Relaxed surfaces of Ga2MgGeN4 (Pmn21)

Miller indices refer to the conventional cell with roughly a = 6.5 Å, b = 5.5 Å, c = 5.2 Å. A slab's termination, or an adsorbate's site, needn't be the most stable one. Unless it was free, the lattice is the bulk crystal's, which may come from another functional.

A (230) slab (28 Ga, 14 Ge, 14 Mg and 56 N atoms), relaxed in r2SCAN:
112
Lattice="5.1788 0 0 0 22.3292 0 0 0 27.0928" pbc="T T F"
N 3.27 0.462 7.182
Mg 2.563 2.307 7.178
N 0.572 2.416 7.221
Ga 5.069 0.694 7.386
N 0.765 21.786 8.569
Ge 2.643 21.812 8.576
Ge 0.038 3.327 8.71
N 3.253 20.111 8.719
N 3.334 3.35 8.801
N 0.667 5.054 8.837
N 3.259 8.781 8.839
Mg 2.553 10.632 8.791
N 0.559 10.74 8.84
Ga 5.043 20.186 8.96
Ga 2.491 5 9.057
Ga 5.065 9.017 9.05
N 3.112 0.405 10.23
Mg 0.046 0.482 10.334
Ga 2.595 2.272 10.322
N 0.645 2.444 10.277
Ga 0.01 6.041 10.337
N 3.248 6.145 10.327
N 0.736 7.826 10.265
Ge 2.599 7.899 10.274
Ge 0.032 11.648 10.332
Mg 2.608 19.029 10.259
N 3.325 11.671 10.423
N 0.656 13.38 10.413
N 3.236 17.129 10.417
N 0.55 19.094 10.403
Ga 2.479 13.329 10.628
Ga 5.034 17.322 10.591
N 0.733 16.176 11.799
Ga 0.012 3.247 11.912
N 3.114 8.742 11.904
N 0.635 10.779 11.912
Ga 5.178 14.378 11.902
N 3.239 14.487 11.882
Ge 2.599 16.246 11.851
Ga 2.61 21.817 11.877
N 3.236 3.132 11.962
N 0.528 5.145 12.046
Mg 2.627 5.104 12.032
Mg 0.041 8.794 12.002
Ga 2.583 10.618 11.957
N 3.31 20.006 12.045
Ge 5.166 19.994 12.012
N 0.651 21.714 11.978
N 3.239 0.495 13.431
N 0.733 2.191 13.386
Ga 0.006 0.401 13.52
Ge 2.597 2.237 13.467
Mg 0.028 17.11 13.518
N 3.1 17.06 13.485
Ga 2.605 18.976 13.539
N 0.64 19.088 13.498
Ge 0.008 6.011 13.626
Ga 2.595 7.847 13.573
N 3.23 11.49 13.594
Ga 0.015 11.601 13.554
N 0.51 13.517 13.608
Mg 2.617 13.468 13.575
N 3.322 6.057 13.707
N 0.65 7.753 13.662
N 3.117 3.103 15.047
N 0.72 10.572 15.048
Mg 0.038 3.144 15.061
N 0.647 5.116 15.131
N 3.24 8.863 15.115
Ge 2.577 10.583 15.081
Ga 5.173 19.96 15.136
Mg 2.631 21.783 15.091
Ga 2.601 5.001 15.18
Ga 0.02 8.76 15.216
Ge 0.01 14.332 15.241
N 0.649 16.09 15.211
Ga 2.589 16.2 15.191
N 3.225 19.798 15.181
N 0.524 21.836 15.189
N 3.323 14.401 15.294
Ga 2.444 13.256 16.502
Ga 5.069 17.249 16.465
N 3.139 11.483 16.69
N 0.647 13.448 16.676
N 3.245 17.197 16.68
N 0.735 18.907 16.67
Ge 0.01 0.35 16.819
N 3.326 0.422 16.828
N 0.659 2.104 16.765
Ga 2.599 2.207 16.756
N 3.235 5.805 16.816
Ga 0.005 5.977 16.771
Mg 2.636 7.766 16.759
Mg 0.019 11.548 16.833
Ge 2.621 18.93 16.761
N 0.522 7.843 16.863
Ga 5.081 3.248 18.036
Ga 2.476 21.56 18.042
Ga 2.454 10.391 18.133
N 3.257 3.195 18.256
N 0.745 4.898 18.292
N 3.148 19.838 18.253
Mg 5.142 19.946 18.302
N 0.669 21.796 18.253
Ge 2.628 4.922 18.383
N 0.663 10.466 18.374
Ge 0.053 8.766 18.517
N 3.354 8.791 18.524
Ga 2.479 7.555 19.707
N 3.162 5.833 19.871
Mg 5.152 5.942 19.915
N 0.681 7.786 19.91
